Relaxed point defects in IrPS (P213)

Each is one defect in a periodic cell, named by the atoms that it adds and removes. Nearby atoms may have rearranged, and its site needn't be the most stable one. Unless it was free, the lattice is the bulk crystal's, which may come from another functional.

P in place of one Ir atom (Ir15P17S16, charge +4), loosely relaxed in r2SCAN:
48
Lattice="5.6674 -5.6674 -5.6674 5.6674 5.6674 -5.6674 5.6674 -5.6674 5.6674" pbc="T T T"
P 11.978 -0.7 -9.03
P 9.111 -2.216 -7.88
S 10.7 0.606 -7.898
S 11.942 -2.222 -6.287
P 7.868 0.62 -6.312
Ir 8.516 -2.875 -5.698
Ir 14.178 -2.879 -5.715
Ir 8.523 2.807 -5.709
P 5.837 -5.72 -5.578
Ir 11.361 -5.647 -5.646
Ir 5.693 0.041 -5.648
S 9.113 -0.64 -5.056
P 10.702 -3.494 -5.036
P 11.945 -6.303 -3.477
S 7.884 -3.466 -3.458
S 13.528 -3.477 -3.459
P 6.306 -0.631 -3.479
P 11.94 -0.64 -3.493
S 7.877 2.188 -3.464
Ir 5.635 -2.815 -2.894
Ir 11.288 -2.79 -2.865
Ir 5.616 2.837 -2.887
Ir 8.454 -5.699 -2.823
Ir 14.145 -5.705 -2.819
Ir 8.471 -0.044 -2.792
S 10.682 0.637 -2.284
P 9.11 -7.87 -2.223
S 10.689 -5.045 -2.223
P 3.449 -2.215 -2.216
P 9.12 -2.201 -2.207
S 5.044 0.605 -2.222
S 11.961 -7.908 -0.653
S 11.981 -2.273 -0.652
P 2.331 0.639 -0.671
P 7.842 -5.032 -0.649
S 6.273 -2.212 -0.635
P 7.853 0.615 -0.643
Ir 5.686 -5.65 0.012
Ir 8.532 -2.871 -0.045
S 9.085 -6.273 0.617
P 5.029 -3.494 0.606
P 10.663 -3.45 0.635
S 9.059 -0.658 0.635
S 3.458 -0.641 0.617
P 10.613 -8.884 0.672
S 7.861 -3.477 2.204
Ir 5.623 -2.814 2.8
Ir 8.442 -5.721 2.855

P in place of one Ir atom (Ir15P17S16, charge -2), loosely relaxed in r2SCAN:
48
Lattice="5.6674 -5.6674 -5.6674 5.6674 5.6674 -5.6674 5.6674 -5.6674 5.6674" pbc="T T T"
P 9.118 -2.184 -7.875
P 7.931 -5.018 -6.311
S 11.965 -2.207 -6.292
P 7.872 0.624 -6.31
S 6.359 3.376 -6.339
Ir 11.366 -5.626 -5.655
Ir 8.552 -2.87 -5.717
Ir 14.21 -2.891 -5.737
Ir 8.551 2.764 -5.718
Ir 5.711 0.026 -5.64
P 5.76 -5.456 -5.437
P 10.706 -3.47 -5.05
S 9.141 -0.638 -5.071
P 4.948 -3.557 -4.877
P 11.953 -6.301 -3.481
S 7.884 -3.455 -3.463
S 13.538 -3.487 -3.491
P 6.302 -0.634 -3.479
P 11.944 -0.621 -3.462
S 7.88 2.195 -3.476
P 6.302 -6.269 -3.396
Ir 11.307 -2.8 -2.879
Ir 5.627 2.889 -2.895
Ir 8.475 -5.718 -2.807
Ir 14.095 -5.705 -2.808
Ir 5.647 -2.754 -2.846
Ir 8.462 -0.04 -2.828
P 9.141 -7.873 -2.217
S 5.034 -5.022 -2.223
S 10.718 -5.027 -2.214
P 3.468 -2.201 -2.212
P 9.147 -2.187 -2.204
S 5.056 0.65 -2.24
S 11.985 -7.857 -0.661
P 7.876 -5.042 -0.644
S 6.287 -2.203 -0.623
P 7.882 0.602 -0.63
Ir 5.728 -5.652 0.027
Ir 8.528 -2.887 -0.047
S 9.127 -6.318 0.606
P 5.057 -3.483 0.618
P 10.714 -3.471 0.594
S 3.451 -0.636 0.586
S 8.982 -0.685 0.664
S 7.883 -3.469 2.196
Ir 5.637 -2.791 2.755
Ir 8.468 -5.701 2.864
S 5.032 -5.002 3.365

P in place of one Ir atom (Ir15P17S16, charge +1, atomic moments summing to 0.8 μB), loosely relaxed in r2SCAN:
48
Lattice="5.6674 -5.6674 -5.6674 5.6674 5.6674 -5.6674 5.6674 -5.6674 5.6674" pbc="T T T"
P 11.982 -0.649 -9.054
P 9.122 -2.201 -7.879
S 11.964 -2.212 -6.295
P 7.872 0.619 -6.299
S 6.331 3.397 -6.321
Ir 8.544 -2.874 -5.704
Ir 14.199 -2.885 -5.709
Ir 8.538 2.778 -5.71
Ir 11.367 -5.63 -5.648
Ir 5.699 0.022 -5.633
P 5.824 -5.514 -5.522
S 9.126 -0.638 -5.054
P 10.71 -3.475 -5.044
P 11.95 -6.302 -3.475
S 7.892 -3.456 -3.451
S 13.54 -3.473 -3.46
P 6.297 -0.636 -3.47
P 11.942 -0.632 -3.471
S 7.877 2.195 -3.466
Ir 5.631 -2.797 -2.871
Ir 11.299 -2.805 -2.879
Ir 5.629 2.868 -2.885
Ir 8.471 -5.703 -2.804
Ir 14.113 -5.706 -2.803
Ir 8.463 -0.04 -2.811
P 9.129 -7.874 -2.219
S 5.045 -5.044 -2.229
S 10.706 -5.042 -2.215
P 3.455 -2.207 -2.21
P 9.138 -2.191 -2.2
S 5.047 0.635 -2.227
P 2.295 0.649 -0.65
S 11.966 -7.881 -0.649
P 7.875 -5.032 -0.638
S 6.29 -2.203 -0.636
P 7.877 0.615 -0.63
Ir 5.712 -5.642 0.019
Ir 8.528 -2.87 -0.043
P 10.687 -9.06 0.646
S 9.114 -6.295 0.618
P 5.045 -3.479 0.609
P 10.704 -3.47 0.611
S 3.45 -0.638 0.605
S 9.043 -0.647 0.646
S 7.874 -3.467 2.199
Ir 5.633 -2.8 2.768
Ir 8.45 -5.707 2.855
S 5.028 -5.015 3.373

P in place of one Ir atom (Ir15P17S16, charge -1, atomic moments summing to 0.6 μB), loosely relaxed in r2SCAN:
48
Lattice="5.6674 -5.6674 -5.6674 5.6674 5.6674 -5.6674 5.6674 -5.6674 5.6674" pbc="T T T"
P 9.119 -2.192 -7.874
P 7.939 -5.019 -6.302
S 11.965 -2.208 -6.294
P 7.873 0.618 -6.3
S 6.361 3.364 -6.336
Ir 11.363 -5.625 -5.654
Ir 8.549 -2.873 -5.708
Ir 14.208 -2.89 -5.722
Ir 8.551 2.761 -5.714
Ir 5.703 0.02 -5.634
P 5.778 -5.492 -5.494
S 9.136 -0.64 -5.061
S 14.661 -6.332 -5.001
P 5.003 -3.472 -4.959
P 10.708 -3.47 -5.049
P 11.947 -6.297 -3.477
S 7.894 -3.454 -3.451
S 13.54 -3.48 -3.477
P 6.298 -0.632 -3.471
P 11.939 -0.621 -3.467
S 7.877 2.194 -3.472
P 6.31 -6.285 -3.402
Ir 5.64 -2.767 -2.862
Ir 11.306 -2.803 -2.883
Ir 5.628 2.883 -2.893
Ir 8.473 -5.712 -2.799
Ir 14.094 -5.705 -2.801
Ir 8.46 -0.04 -2.822
P 9.135 -7.874 -2.218
S 5.042 -5.031 -2.23
S 10.714 -5.03 -2.213
P 3.463 -2.206 -2.212
P 9.147 -2.186 -2.198
S 5.049 0.648 -2.232
S 11.969 -7.877 -0.646
P 7.878 -5.038 -0.638
S 6.291 -2.203 -0.627
P 7.878 0.607 -0.627
Ir 5.723 -5.649 0.02
Ir 8.53 -2.879 -0.043
S 9.119 -6.306 0.618
P 5.057 -3.481 0.614
P 10.713 -3.471 0.6
S 3.451 -0.641 0.596
S 7.878 -3.469 2.199
Ir 5.635 -2.791 2.757
Ir 8.455 -5.705 2.864
S 5.024 -4.998 3.345

S in place of one Ir atom (Ir15P16S17, charge +1), loosely relaxed in r2SCAN:
48
Lattice="5.6674 -5.6674 -5.6674 5.6674 5.6674 -5.6674 5.6674 -5.6674 5.6674" pbc="T T T"
P 9.107 -2.208 -7.89
S 10.693 0.624 -7.904
P 7.998 -5.006 -6.312
S 11.964 -2.223 -6.301
P 7.859 0.605 -6.301
Ir 11.348 -5.634 -5.656
Ir 8.54 -2.877 -5.709
Ir 14.196 -2.905 -5.709
Ir 8.528 2.757 -5.716
Ir 5.681 0.003 -5.632
S 5.874 -5.439 -5.45
S 9.119 -0.645 -5.058
P 10.704 -3.481 -5.048
P 5.017 -3.354 -5
P 11.933 -6.31 -3.483
S 13.525 -3.487 -3.465
P 6.284 -0.638 -3.471
P 11.914 -0.634 -3.471
S 7.864 2.183 -3.475
S 7.887 -3.458 -3.447
P 6.322 -6.313 -3.342
Ir 5.619 -2.795 -2.867
Ir 11.287 -2.819 -2.891
Ir 5.62 2.869 -2.901
Ir 8.462 -5.712 -2.798
Ir 14.087 -5.716 -2.805
Ir 8.445 -0.052 -2.82
S 10.674 0.651 -2.33
P 9.121 -7.889 -2.224
S 10.698 -5.05 -2.218
P 3.436 -2.219 -2.211
P 9.133 -2.196 -2.199
S 5.033 0.638 -2.233
S 11.968 -7.894 -0.668
S 11.996 -2.313 -0.672
P 7.866 -5.041 -0.635
S 6.279 -2.208 -0.638
P 7.869 0.591 -0.628
Ir 5.705 -5.656 0.007
Ir 8.517 -2.884 -0.045
S 9.099 -6.305 0.624
P 5.034 -3.489 0.601
P 10.697 -3.484 0.593
S 3.431 -0.655 0.606
S 9.002 -0.664 0.651
S 7.857 -3.477 2.192
Ir 5.62 -2.807 2.751
Ir 8.426 -5.713 2.861

S in place of one Ir atom (Ir15P16S17, charge -1), loosely relaxed in r2SCAN:
48
Lattice="5.6674 -5.6674 -5.6674 5.6674 5.6674 -5.6674 5.6674 -5.6674 5.6674" pbc="T T T"
P 9.121 -2.203 -7.892
S 11.971 -2.212 -6.301
P 7.876 0.623 -6.297
Ir 11.363 -5.631 -5.661
Ir 8.582 -2.878 -5.732
Ir 14.221 -2.907 -5.726
Ir 5.707 0.003 -5.651
Ir 8.533 2.775 -5.722
S 5.718 -5.307 -5.183
P 10.718 -3.477 -5.057
S 9.135 -0.634 -5.058
P 4.99 -3.426 -4.903
P 11.944 -6.312 -3.491
S 7.894 -3.459 -3.474
S 13.547 -3.482 -3.475
P 6.314 -0.63 -3.483
S 7.883 2.194 -3.48
P 6.291 -6.254 -3.319
Ir 11.31 -2.809 -2.886
Ir 2.855 -0.041 -2.855
Ir 5.63 2.894 -2.909
Ir 8.458 -5.714 -2.823
Ir 14.091 -5.714 -2.8
Ir 5.634 -2.764 -2.831
Ir 8.472 -0.047 -2.823
S 5.07 0.646 -2.257
P 9.138 -7.883 -2.23
S 5.02 -5.02 -2.181
S 10.712 -5.045 -2.226
P 3.461 -2.195 -2.21
P 9.145 -2.201 -2.213
S 11.995 -7.894 -0.664
P 7.876 -5.053 -0.653
S 11.99 -2.243 -0.659
P 2.316 0.648 -0.738
S 6.281 -2.213 -0.625
P 7.879 0.582 -0.629
Ir 8.512 -2.908 -0.06
Ir 5.711 -5.649 0.029
S 9.128 -6.327 0.563
P 5.037 -3.482 0.617
P 10.716 -3.476 0.569
S 8.917 -0.727 0.646
S 3.447 -0.622 0.557
P 6.292 -6.286 2.209
S 7.886 -3.486 2.18
Ir 5.635 -2.811 2.76
S 5.051 -5.026 3.4

S in place of one Ir atom (Ir15P16S17, charge -3), loosely relaxed in r2SCAN:
48
Lattice="5.6674 -5.6674 -5.6674 5.6674 5.6674 -5.6674 5.6674 -5.6674 5.6674" pbc="T T T"
P 12.053 -0.756 -9.098
P 9.127 -2.205 -7.879
S 10.748 0.578 -7.919
S 11.936 -2.229 -6.296
P 7.886 0.636 -6.315
S 6.319 3.485 -6.306
Ir 8.567 -2.875 -5.722
Ir 14.195 -2.87 -5.72
Ir 5.717 0.048 -5.655
Ir 8.538 2.779 -5.721
Ir 11.366 -5.651 -5.649
S 5.765 -5.112 -5.21
S 9.127 -0.634 -5.065
P 10.71 -3.491 -5.038
P 4.957 -3.358 -4.949
P 11.957 -6.312 -3.484
S 7.853 -3.489 -3.482
S 13.533 -3.487 -3.471
P 6.301 -0.632 -3.479
P 11.936 -0.622 -3.466
S 7.88 2.18 -3.469
Ir 5.629 -2.751 -2.867
Ir 11.299 -2.812 -2.874
Ir 8.48 -5.724 -2.773
Ir 14.115 -5.721 -2.815
Ir 2.836 -0.054 -2.834
Ir 8.465 -0.052 -2.823
Ir 5.602 2.822 -2.837
P 9.137 -7.881 -2.211
S 10.732 -5.027 -2.225
P 3.461 -2.205 -2.213
P 9.13 -2.214 -2.215
S 5.049 0.597 -2.239
S 12.005 -7.812 -0.683
P 7.865 -5.057 -0.65
P 2.291 0.651 -0.713
S 6.28 -2.225 -0.618
P 7.885 0.587 -0.62
Ir 8.505 -2.907 -0.052
Ir 5.707 -5.673 0.016
S 9.121 -6.308 0.578
P 5.039 -3.495 0.611
P 10.71 -3.459 0.607
S 8.988 -0.712 0.631
S 3.449 -0.626 0.573
S 7.879 -3.484 2.189
Ir 5.629 -2.809 2.76
S 5.047 -5.044 3.377

S in place of one Ir atom (Ir15P16S17, charge +4, atomic moments summing to 2.4 μB), loosely relaxed in r2SCAN:
48
Lattice="5.6674 -5.6674 -5.6674 5.6674 5.6674 -5.6674 5.6674 -5.6674 5.6674" pbc="T T T"
P 9.123 -2.206 -7.879
P 8.045 -4.994 -6.337
S 11.969 -2.217 -6.289
P 7.872 0.604 -6.293
Ir 11.354 -5.638 -5.651
Ir 8.534 -2.873 -5.7
Ir 14.198 -2.888 -5.705
Ir 8.537 2.788 -5.709
Ir 5.697 0.012 -5.637
S 5.888 -5.44 -5.452
S 9.13 -0.647 -5.057
P 10.714 -3.485 -5.045
P 5.004 -3.312 -4.999
P 11.934 -6.295 -3.474
S 13.542 -3.474 -3.461
P 6.299 -0.633 -3.479
P 11.956 -0.648 -3.489
S 7.879 2.196 -3.469
S 7.894 -3.454 -3.447
P 6.337 -6.333 -3.301
Ir 5.641 -2.799 -2.873
Ir 11.3 -2.805 -2.875
Ir 5.633 2.87 -2.892
Ir 8.469 -5.696 -2.807
Ir 14.132 -5.705 -2.809
Ir 8.476 -0.04 -2.805
P 9.123 -7.873 -2.214
S 5.035 -5.026 -2.224
S 10.698 -5.048 -2.216
P 3.459 -2.208 -2.213
P 9.139 -2.197 -2.204
S 5.051 0.636 -2.231
S 11.979 -7.885 -0.654
S 12.018 -2.392 -0.692
P 7.874 -5.031 -0.635
S 6.282 -2.202 -0.645
P 7.862 0.632 -0.649
Ir 5.712 -5.645 0.007
Ir 8.535 -2.855 -0.038
S 9.112 -6.289 0.622
P 5.049 -3.483 0.59
P 10.69 -3.467 0.62
S 3.451 -0.646 0.627
S 8.91 -0.684 0.67
S 7.872 -3.47 2.204
Ir 5.633 -2.81 2.789
Ir 8.444 -5.707 2.859
S 4.989 -4.99 3.249

S in place of one Ir atom (Ir15P16S17, charge -2, atomic moments summing to 0.7 μB), loosely relaxed in r2SCAN:
48
Lattice="5.6674 -5.6674 -5.6674 5.6674 5.6674 -5.6674 5.6674 -5.6674 5.6674" pbc="T T T"
P 12.003 -0.672 -9.031
P 9.122 -2.203 -7.886
S 10.718 0.611 -7.887
S 11.95 -2.222 -6.295
P 7.88 0.628 -6.308
S 6.318 3.45 -6.314
Ir 11.366 -5.643 -5.653
Ir 8.574 -2.879 -5.728
Ir 14.206 -2.886 -5.724
Ir 5.713 0.027 -5.652
Ir 8.536 2.775 -5.722
S 5.74 -5.201 -5.201
S 9.13 -0.635 -5.063
P 10.712 -3.485 -5.046
P 4.971 -3.396 -4.929
P 11.952 -6.312 -3.486
S 7.876 -3.471 -3.476
S 13.54 -3.483 -3.475
P 6.307 -0.634 -3.481
P 11.947 -0.62 -3.464
S 7.881 2.19 -3.474
Ir 11.304 -2.811 -2.878
Ir 5.615 2.856 -2.866
Ir 8.471 -5.716 -2.798
Ir 14.105 -5.715 -2.811
Ir 5.632 -2.761 -2.85
Ir 2.845 -0.046 -2.846
Ir 8.468 -0.047 -2.825
P 9.139 -7.881 -2.222
S 10.722 -5.036 -2.224
P 3.46 -2.2 -2.213
P 9.136 -2.205 -2.215
S 5.059 0.617 -2.247
S 12.001 -7.849 -0.674
P 7.87 -5.056 -0.651
P 2.304 0.647 -0.724
S 6.282 -2.22 -0.622
P 7.883 0.586 -0.624
Ir 8.511 -2.908 -0.057
Ir 5.708 -5.661 0.021
S 9.126 -6.317 0.57
P 5.039 -3.488 0.614
P 10.715 -3.467 0.591
S 8.955 -0.721 0.638
S 3.448 -0.625 0.565
S 7.883 -3.484 2.184
Ir 5.634 -2.81 2.759
S 5.049 -5.035 3.383

S in place of one P atom (Ir16P15S17, charge -1), loosely relaxed in r2SCAN:
48
Lattice="5.6674 -5.6674 -5.6674 5.6674 5.6674 -5.6674 5.6674 -5.6674 5.6674" pbc="T T T"
Ir 11.317 -2.785 -8.523
Ir 8.472 -0.008 -8.447
P 9.146 -2.176 -7.849
P 7.874 -5.018 -6.288
P 13.548 -5.008 -6.273
S 6.301 -2.196 -6.279
S 11.966 -2.194 -6.276
P 7.888 0.647 -6.274
S 6.333 3.486 -6.272
Ir 8.541 -2.869 -5.699
Ir 5.711 -5.624 -5.63
Ir 11.376 -5.619 -5.623
Ir 5.716 0.043 -5.621
S 9.133 -6.291 -5.031
S 14.811 -6.281 -5.003
P 5.052 -3.47 -5.024
P 10.709 -3.462 -5.017
S 9.134 -0.629 -5.012
P 5.062 2.204 -5.016
P 6.31 -6.292 -3.463
P 11.974 -6.281 -3.454
S 7.807 -3.531 -3.526
P 6.316 -0.626 -3.455
S 13.553 -3.439 -3.43
S 7.886 2.21 -3.441
Ir 11.32 -8.447 -2.861
Ir 5.637 -2.791 -2.873
Ir 11.352 -2.796 -2.88
Ir 8.473 -5.704 -2.79
Ir 2.809 -0.015 -2.788
Ir 8.459 0.04 -2.789
P 9.15 -7.85 -2.181
S 5.055 -5.021 -2.208
S 10.717 -5.009 -2.204
P 3.482 -2.176 -2.181
S 5.058 0.639 -2.202
S 9.366 -1.958 -1.964
P 7.884 -5.012 -0.626
S 6.324 -2.194 -0.619
Ir 8.551 -8.523 -0.014
Ir 5.718 -5.623 0.038
Ir 2.889 -2.861 -0.007
Ir 8.543 -2.882 0.031
S 9.132 -6.285 0.63
P 5.063 -3.459 0.637
P 6.315 -6.283 2.206
S 7.904 -3.444 2.219
S 5.066 -5 3.472

S in place of one P atom (Ir16P15S17, charge -2, atomic moments summing to 0.8 μB), relaxed in r2SCAN:
48
Lattice="5.6674 -5.6674 -5.6674 5.6674 5.6674 -5.6674 5.6674 -5.6674 5.6674" pbc="T T T"
Ir 11.312 -2.776 -8.519
Ir 8.475 -0.011 -8.448
P 9.141 -2.175 -7.849
P 7.875 -5.01 -6.296
P 13.552 -5.01 -6.28
S 6.3 -2.192 -6.272
S 11.968 -2.193 -6.272
P 7.891 0.65 -6.276
S 6.328 3.486 -6.266
Ir 8.54 -2.858 -5.71
Ir 5.711 -5.625 -5.63
Ir 11.383 -5.614 -5.622
Ir 5.72 0.048 -5.615
S 9.131 -6.285 -5.038
S 14.813 -6.281 -5.004
P 5.046 -3.474 -5.019
P 10.698 -3.466 -5.007
S 9.137 -0.624 -5.012
P 5.063 2.211 -5.014
S 7.781 -3.559 -3.559
P 6.313 -6.288 -3.461
P 11.976 -6.285 -3.453
P 6.323 -0.635 -3.456
S 13.567 -3.449 -3.438
S 7.883 2.226 -3.441
Ir 11.318 -8.45 -2.856
Ir 5.631 -2.79 -2.863
Ir 11.367 -2.799 -2.882
Ir 8.482 -5.71 -2.784
Ir 2.81 -0.023 -2.789
Ir 8.456 0.041 -2.793
P 9.15 -7.842 -2.186
S 5.056 -5.015 -2.2
S 10.72 -5.004 -2.205
P 3.484 -2.179 -2.183
S 5.063 0.639 -2.204
S 9.349 -1.981 -1.98
P 7.882 -4.998 -0.633
S 6.33 -2.195 -0.617
Ir 8.554 -8.521 -0.02
Ir 5.724 -5.619 0.047
Ir 2.886 -2.857 -0.009
Ir 8.547 -2.882 0.049
S 9.134 -6.284 0.631
P 5.061 -3.455 0.641
P 6.315 -6.292 2.209
S 7.895 -3.453 2.228
S 5.063 -5.004 3.475
